Relaxed structures: F-43m CdS(110) on Pnma PbBi2S4(001)

2 cells of CdS(110) on 1 of PbBi2S4(001), with [1-10] along [010]; the film is strained by +0.2% and −1.5% in the plane and +0.5% along its normal. The learned potential PET-MAD placed the film on the substrate, for up to three pairs of terminations. DFT then relaxed up to 6 Å on each side of the interface, with the rest of the substrate held and the rest of the film rigid, and the same atoms of each slab alone.

The interface (16 Bi, 22 Cd, 8 Pb and 54 S atoms), relaxed in r2SCAN+rVV10:
100
Lattice="4.0817 0 0 0 11.7526 0 0 0 64" pbc="T T F"
S 1.02 11.451 6.571
S 3.063 3.12 6.823
Pb 1.024 8.902 7.776
Bi 3.062 0.795 7.971
Bi 1.026 4.331 8.332
S 3.059 6.433 8.284
S 3.061 9.724 9.531
S 1.018 1.959 9.903
Bi 3.064 6.978 10.943
S 1.022 5.214 11.047
Bi 1.02 10.943 11.362
Pb 3.061 2.912 11.909
S 1.02 8.674 12.602
S 3.061 0.205 12.794
S 3.061 6.081 13.861
S 1.02 2.798 14.053
Pb 3.061 8.789 14.746
Bi 1.02 5.085 15.379
Bi 3.061 1.201 15.543
S 1.02 11.126 15.631
S 1.02 7.811 16.78
S 3.061 3.942 17.138
S 3.061 0.627 18.286
Bi 1.02 10.552 18.375
Bi 3.061 6.668 18.539
Pb 1.02 2.964 19.172
S 3.061 8.954 19.865
S 1.02 5.671 20.057
S 1.02 11.547 21.124
S 3.061 3.078 21.316
Pb 1.02 8.84 22.009
Bi 3.061 0.791 22.642
Bi 1.02 4.675 22.806
S 3.061 6.503 22.895
S 3.061 9.818 24.043
S 1.02 1.934 24.401
S 1.02 5.25 25.549
Bi 3.061 7.077 25.638
Bi 1.02 10.961 25.802
Pb 3.061 2.912 26.435
S 1.02 8.674 27.128
S 3.061 0.205 27.32
S 3.061 6.081 28.387
S 1.02 2.798 28.579
Pb 3.061 8.789 29.272
Bi 1.043 5.034 29.896
Bi 3.084 1.258 30.102
S 0.929 7.905 31.141
S 1.052 11.6 31.108
S 3.079 3.585 31.61
Bi 3.137 6.707 32.783
Pb 1.189 2.746 33.698
Bi 1.196 10.313 33.953
S 0.916 5.582 34.218
S 3.216 0.596 34.26
S 3.197 8.543 34.544
S 1.948 3.499 36.512
Cd 3.962 5.048 36.543
Cd 3.253 0.164 36.746
S 1.237 10.354 36.652
Cd 1.621 8.408 38.249
S 3.665 6.875 38.296
Cd 1.633 2.627 38.841
S 3.679 1.178 38.946
Cd 3.647 5.67 40.542
S 1.684 9.707 40.519
S 1.608 4.197 40.763
Cd 3.728 11.185 40.751
S 3.692 1.069 42.717
Cd 1.652 2.565 42.718
S 3.692 6.945 42.717
Cd 1.652 8.441 42.718
S 1.651 4.007 44.801
Cd 3.692 5.503 44.802
S 1.651 9.883 44.801
Cd 3.692 11.379 44.802
S 3.692 1.069 46.885
Cd 1.652 2.565 46.886
S 3.692 6.945 46.885
Cd 1.652 8.441 46.886
S 1.651 4.007 48.968
Cd 3.692 5.503 48.97
S 1.651 9.883 48.968
Cd 3.692 11.379 48.97
S 3.692 1.069 51.052
Cd 1.652 2.565 51.054
S 3.692 6.945 51.052
Cd 1.652 8.441 51.054
Cd 3.693 5.456 53.076
Cd 3.693 11.332 53.076
S 1.652 3.962 53.168
S 1.652 9.838 53.168
S 3.694 1.054 55.145
S 3.694 6.931 55.145
Cd 1.654 2.542 55.327
Cd 1.654 8.419 55.327
Cd 3.695 5.067 56.775
Cd 3.695 10.943 56.775
S 1.654 3.883 57.441
S 1.654 9.759 57.441

The strained slab of F-43m CdS(110) alone (22 Cd and 22 S atoms), relaxed in r2SCAN+rVV10:
44
Lattice="4.0817 0 0 0 11.7526 0 0 0 34.56" pbc="T T F"
S 1.652 3.88 6.725
S 1.653 9.756 6.725
Cd 3.692 5.064 7.39
Cd 3.692 10.941 7.39
Cd 1.652 2.541 8.838
Cd 1.652 8.417 8.838
S 3.692 1.052 9.02
S 3.692 6.928 9.02
S 1.65 3.96 10.998
S 1.65 9.836 10.998
Cd 3.691 5.454 11.088
Cd 3.691 11.329 11.088
S 3.69 1.066 13.112
Cd 1.65 2.562 13.113
S 3.69 6.943 13.112
Cd 1.65 8.439 13.113
S 1.649 4.004 15.195
Cd 3.69 5.5 15.197
S 1.649 9.881 15.195
Cd 3.69 11.377 15.197
S 3.69 1.066 17.279
Cd 1.65 2.562 17.28
S 3.69 6.943 17.279
Cd 1.65 8.439 17.28
S 1.649 4.004 19.363
Cd 3.69 5.5 19.364
S 1.649 9.881 19.363
Cd 3.69 11.377 19.364
S 3.69 1.066 21.447
Cd 1.65 2.562 21.448
S 3.69 6.943 21.447
Cd 1.65 8.439 21.448
Cd 3.691 5.454 23.471
Cd 3.691 11.33 23.471
S 1.65 3.96 23.563
S 1.65 9.836 23.563
S 3.692 1.052 25.54
S 3.692 6.928 25.54
Cd 1.652 2.54 25.722
Cd 1.652 8.416 25.722
Cd 3.693 5.064 27.17
Cd 3.693 10.941 27.17
S 1.652 3.881 27.835
S 1.652 9.757 27.835
